Relaxed structures: Fm-3m K2O(111) on Fm-3m Li2O(111)

4 cells of K2O(111) on 7 of Li2O(111), with [01-1] along [2-31]; the film is strained by −4.6% and −4.6% in the plane and +6.1% along its normal. The learned potential PET-MAD placed the film on the substrate, for up to three pairs of terminations. DFT then relaxed up to 6 Å on each side of the interface, with the rest of the substrate held and the rest of the film rigid, and the same atoms of each slab alone.

The interface (40 K, 98 Li and 69 O atoms), relaxed in r2SCAN+rVV10:
207
Lattice="-1.6139 8.3859 0 -6.4555 -5.5906 0 0 0 50.4" pbc="T T F"
Li -6.454 -3.729 6.722
Li -4.84 -0.934 6.722
Li -1.612 -0.934 6.722
Li -6.454 1.861 6.722
Li -3.226 1.861 6.722
Li -4.84 4.656 6.722
Li -1.612 4.656 6.722
O -4.839 -2.797 7.349
O -6.453 -0.001 7.349
O -3.225 -0.001 7.349
O -8.067 2.794 7.349
O -4.839 2.794 7.349
O -1.611 2.794 7.349
O -3.225 5.589 7.349
Li -6.451 -1.863 8.008
Li -3.223 -1.863 8.008
Li -4.837 0.932 8.008
Li -1.61 0.932 8.008
Li -6.451 3.727 8.008
Li -3.223 3.727 8.008
Li -1.61 6.522 8.008
Li -4.841 -2.798 9.319
Li -6.455 -0.002 9.319
Li -3.227 -0.002 9.319
Li -4.841 2.793 9.319
Li -1.613 2.793 9.319
Li -3.227 5.588 9.319
Li -1.613 8.383 9.319
O -6.451 -1.864 9.976
O -3.223 -1.864 9.976
O -4.837 0.931 9.976
O -1.609 0.931 9.976
O -6.451 3.726 9.976
O -3.223 3.726 9.976
O -1.609 6.522 9.976
Li -6.454 -3.729 10.623
Li -4.84 -0.934 10.623
Li -1.613 -0.934 10.623
Li -6.454 1.862 10.623
Li -3.227 1.862 10.623
Li -4.84 4.657 10.623
Li -1.613 4.657 10.623
Li -6.455 -1.863 11.928
Li -3.228 -1.863 11.928
Li -4.842 0.932 11.928
Li -1.614 0.932 11.928
Li -6.455 3.727 11.928
Li -3.228 3.727 11.928
Li -1.614 6.522 11.928
O -6.455 -3.727 12.587
O -4.842 -0.932 12.587
O -1.614 -0.932 12.587
O -6.455 1.863 12.587
O -3.228 1.863 12.587
O -4.842 4.659 12.587
O -1.614 4.659 12.587
Li -4.842 -2.795 13.246
Li -6.455 0 13.246
Li -3.228 0 13.246
Li 0 0 13.246
Li -4.842 2.795 13.246
Li -1.614 2.795 13.246
Li -3.228 5.591 13.246
Li -6.455 -3.727 14.564
Li -4.842 -0.932 14.564
Li -1.614 -0.932 14.564
Li -6.455 1.863 14.564
Li -3.228 1.863 14.564
Li -4.842 4.659 14.564
Li -1.614 4.659 14.564
O -4.842 -2.795 15.223
O -6.455 0 15.223
O -3.228 0 15.223
O 0 0 15.223
O -4.842 2.795 15.223
O -1.614 2.795 15.223
O -3.228 5.591 15.223
Li -6.455 -1.863 15.882
Li -3.228 -1.863 15.882
Li -4.842 0.932 15.882
Li -1.614 0.932 15.882
Li -6.455 3.727 15.882
Li -3.228 3.727 15.882
Li -1.614 6.522 15.882
Li -4.842 -2.795 17.199
Li -6.455 0 17.199
Li -3.228 0 17.199
Li 0 0 17.199
Li -4.842 2.795 17.199
Li -1.614 2.795 17.199
Li -3.228 5.591 17.199
O -6.455 -1.863 17.858
O -3.228 -1.863 17.858
O -4.842 0.932 17.858
O -1.614 0.932 17.858
O -6.455 3.727 17.858
O -3.228 3.727 17.858
O -1.614 6.522 17.858
Li -6.455 -3.727 18.517
Li -4.842 -0.932 18.517
Li -1.614 -0.932 18.517
Li -6.455 1.863 18.517
Li -3.228 1.863 18.517
Li -4.842 4.659 18.517
Li -1.614 4.659 18.517
Li -6.455 -1.859 19.822
Li -3.232 -1.864 19.821
Li -4.839 0.933 19.822
Li -1.613 0.927 19.825
Li -6.46 3.73 19.827
Li -3.229 3.728 19.823
Li -1.61 6.525 19.826
O -6.455 -3.723 20.475
O -4.839 -0.929 20.492
O -1.621 -0.933 20.48
O -6.452 1.862 20.476
O -3.227 1.858 20.479
O -4.848 4.664 20.478
O -1.611 4.663 20.476
Li -4.854 -2.777 21.139
Li -6.434 0.007 21.139
Li -3.233 -0.015 21.137
Li -4.842 2.797 21.129
Li -1.612 2.794 21.122
Li -3.236 5.595 21.125
Li -1.617 8.381 21.143
Li -6.447 -3.706 22.443
Li -3.223 1.826 22.432
Li -6.436 1.853 22.45
Li -4.874 4.677 22.434
Li -1.596 4.681 22.415
Li -4.827 -0.922 22.513
Li -1.652 -0.942 22.462
O -4.873 -2.799 23.141
O -6.455 0.033 23.131
O -8.067 2.791 23.088
O -4.833 2.804 23.087
O -1.613 2.803 23.076
O -3.237 5.575 23.089
O -3.207 -0.008 23.16
Li -3.218 3.715 23.549
Li -1.565 0.958 23.709
Li -6.456 3.698 23.717
Li -1.659 6.527 23.688
Li -6.524 -1.794 23.756
Li -4.771 0.979 23.822
Li -3.251 -1.963 23.854
K -6.621 1.109 26.149
K -3.373 3.909 26.131
K -5.793 -3.106 26.15
K -2.558 -0.262 26.158
O -3.37 -2.606 27.097
O -4.2 1.567 27.137
O -0.142 0.188 27.218
O -0.951 4.37 27.169
K -4.992 -0.757 28.114
K -1.768 2.053 28.136
K -5.784 3.444 28.131
K -2.573 6.236 28.131
K -3.374 -2.604 30.004
K -0.145 0.189 30.01
K -4.182 1.581 30.004
K -0.949 4.382 30.007
O -4.984 -0.746 30.993
O -1.764 2.054 30.997
O -5.788 3.452 30.991
O -2.571 6.241 30.994
K -5.794 -3.073 31.988
K -2.566 -0.277 31.988
K -6.6 1.12 31.988
K -3.373 3.916 31.988
K -4.986 -0.743 33.884
K -1.759 2.052 33.884
K -5.793 3.45 33.884
K -2.566 6.245 33.884
O -5.793 -3.073 34.879
O -2.565 -0.278 34.879
O -6.6 1.12 34.879
O -3.372 3.915 34.879
K -3.373 -2.607 35.865
K -0.145 0.189 35.865
K -4.18 1.586 35.865
K -0.952 4.382 35.865
K -5.793 -3.073 37.761
K -2.566 -0.277 37.761
K -6.6 1.12 37.761
K -3.372 3.915 37.761
O -3.37 -2.606 38.734
O -0.142 0.189 38.734
O -4.177 1.587 38.734
O -0.949 4.382 38.734
K -4.986 -0.747 39.737
K -1.759 2.049 39.737
K -5.793 3.446 39.737
K -2.566 6.242 39.737
K -3.371 -2.605 41.625
K -0.143 0.19 41.625
K -4.178 1.588 41.625
K -0.95 4.383 41.625
O -4.987 -0.744 42.602
O -1.759 2.052 42.602
O -5.794 3.449 42.602
O -2.566 6.244 42.602
K -5.79 -3.075 43.728
K -2.563 -0.28 43.728
K -6.597 1.117 43.728
K -3.37 3.913 43.728

The strained slab of Fm-3m K2O(111) alone (40 K and 20 O atoms), relaxed in r2SCAN+rVV10:
60
Lattice="-1.6139 8.3859 0 -6.4555 -5.5906 0 0 0 30.72" pbc="T T F"
K -5.794 -3.069 6.547
K -2.566 -0.274 6.547
K -6.601 1.124 6.547
K -3.373 3.919 6.547
O -3.373 -2.603 7.617
O -0.145 0.192 7.617
O -4.18 1.59 7.617
O -0.952 4.385 7.617
K -4.987 -0.739 8.604
K -1.759 2.056 8.604
K -5.794 3.454 8.604
K -2.566 6.249 8.604
K -3.372 -2.601 10.49
K -0.144 0.194 10.49
K -4.178 1.592 10.49
K -0.951 4.387 10.49
O -4.984 -0.737 11.475
O -1.757 2.058 11.475
O -5.791 3.456 11.475
O -2.564 6.251 11.475
K -5.791 -3.066 12.473
K -2.563 -0.271 12.473
K -6.598 1.127 12.473
K -3.37 3.922 12.473
K -4.984 -0.737 14.37
K -1.756 2.058 14.37
K -5.791 3.456 14.37
K -2.563 6.251 14.37
O -5.79 -3.067 15.365
O -2.563 -0.271 15.365
O -6.597 1.126 15.365
O -3.37 3.922 15.365
K -3.37 -2.6 16.351
K -0.143 0.195 16.351
K -4.177 1.593 16.351
K -0.95 4.388 16.351
K -5.791 -3.066 18.247
K -2.563 -0.271 18.247
K -6.598 1.127 18.247
K -3.37 3.922 18.247
O -3.367 -2.599 19.22
O -0.14 0.196 19.22
O -4.174 1.593 19.22
O -0.947 4.389 19.22
K -4.984 -0.74 20.222
K -1.756 2.055 20.222
K -5.791 3.453 20.222
K -2.563 6.248 20.222
K -3.369 -2.599 22.11
K -0.141 0.196 22.11
K -4.176 1.594 22.11
K -0.948 4.389 22.11
O -4.984 -0.737 23.088
O -1.757 2.058 23.088
O -5.791 3.456 23.088
O -2.564 6.251 23.088
K -5.788 -3.069 24.214
K -2.56 -0.274 24.214
K -6.595 1.124 24.214
K -3.367 3.919 24.214
